Relaxed crystal structures

Mn3Se2S4 (Pbca), relaxed in r2SCAN:
{"group": "Pbca", "cell": {"a": 6.168, "b": 6.187, "c": 18.586}, "sites": [["Mn", "4a", 0, 0, 0], ["Mn", "8c", 0.0089, 0.0048, 0.3279], ["Se", "8c", 0.1071, 0.1086, 0.5384], ["S", "8c", 0.0989, 0.1026, 0.1994], ["S", "8c", 0.1014, 0.0953, 0.864]]}

Mn3Se2S4 (P3m1), relaxed in HSE06:
{"group": "P3m1", "cell": {"a": 3.456, "c": 19.821}, "sites": [["Mn", "1a", 0, 0, 0], ["Mn", "1a", 0, 0, 0.3234], ["Mn", "1a", 0, 0, 0.6634], ["Se", "1b", "1/3", "2/3", 0.5897], ["Se", "1b", "1/3", "2/3", 0.9263], ["S", "1b", "1/3", "2/3", 0.2592], ["S", "1c", "2/3", "1/3", 0.0633], ["S", "1c", "2/3", "1/3", 0.3877], ["S", "1c", "2/3", "1/3", 0.7267]]}

Mn3Se2S4 (Pbca), relaxed in HSE06:
{"group": "Pbca", "cell": {"a": 6.215, "b": 6.234, "c": 18.716}, "sites": [["Mn", "4a", 0, 0, 0], ["Mn", "8c", 0.0082, 0.0072, 0.3278], ["Se", "8c", 0.1049, 0.1064, 0.5382], ["S", "8c", 0.098, 0.1024, 0.1988], ["S", "8c", 0.0995, 0.093, 0.8636]]}
